Relaxed surfaces of BaSnO2 (C2/c)

Miller indices refer to the conventional cell with roughly a = 7.7 Å, b = 7.8 Å, c = 5.8 Å, beta = 124.0°. A slab's termination, or an adsorbate's site, needn't be the most stable one. Unless it was free, the lattice is the bulk crystal's, which may come from another functional.

A (10-1) slab (8 Ba, 16 O and 8 Sn atoms), relaxed in r2SCAN with the first 12 atoms held:
32
Lattice="6.6109 0 0 0 7.8553 0 0 0 27.0124" pbc="T T F"
Sn 5.795 0.886 12.029
Sn 2.489 3.041 12.029
Ba 5.795 4.999 12.029
Ba 2.489 6.784 12.029
O 3.534 4.367 13.202
O 0.228 7.416 13.202
O 4.206 0.439 13.81
O 0.901 3.488 13.81
Ba 1.945 1.071 14.984
Ba 5.251 2.857 14.984
Sn 1.945 4.814 14.984
Sn 5.251 6.969 14.984
O 5.319 0.81 8.225
O 2.013 3.117 8.225
Ba 2.879 0.9 8.81
Ba 6.185 3.027 8.81
Sn 2.731 4.73 9.161
Sn 6.037 7.053 9.161
O 0.783 0.226 10.328
O 4.089 3.702 10.328
O 1.439 4.449 10.866
O 4.745 7.334 10.866
O 6.301 0.522 16.146
O 2.996 3.406 16.146
O 0.346 4.153 16.685
O 3.652 7.63 16.685
Sn 5.009 0.803 17.851
Sn 1.703 3.125 17.851
Ba 4.861 4.828 18.202
Ba 1.555 6.955 18.202
O 2.422 4.738 18.787
O 5.727 7.045 18.787

A (11-2) slab (8 Ba, 16 O and 8 Sn atoms), relaxed in r2SCAN with the first 12 atoms held:
32
Lattice="5.6378 0 0 -2.2344 10.0209 0 0 0 27.4831" pbc="T T F"
O 1.462 1.18 11.738
Ba 4.289 1.759 12.013
Ba 1.679 8.116 12.754
O -1.131 8.695 13.029
O -0.626 4.237 13.333
Sn 1.424 4.344 13.435
Sn 1.306 0.448 14.048
O 3.356 0.555 14.15
O 1.627 6.117 14.454
Ba -1.184 6.697 14.729
Ba 4.079 3.032 15.47
O 1.268 3.612 15.745
Sn 4.29 4.563 8.132
O 2.347 4.986 8.374
O -0.753 6.274 9.113
Ba 1.642 7.228 9.1
Ba 1.463 3.482 10.074
O 4.381 3.772 10.23
O 2.578 9.391 10.753
Sn -1.058 9.326 10.923
Sn -1.102 5.685 11.175
O 0.954 5.774 11.42
O -0.458 9.039 16.063
Sn 1.597 9.127 16.308
Sn 1.554 5.486 16.56
O 3.556 5.421 16.73
O 3.987 1.019 17.254
Ba 1.267 1.309 17.409
Ba -1.147 7.584 18.383
O 1.248 8.539 18.37
O -1.851 9.826 19.109
Sn 4.078 0.229 19.351
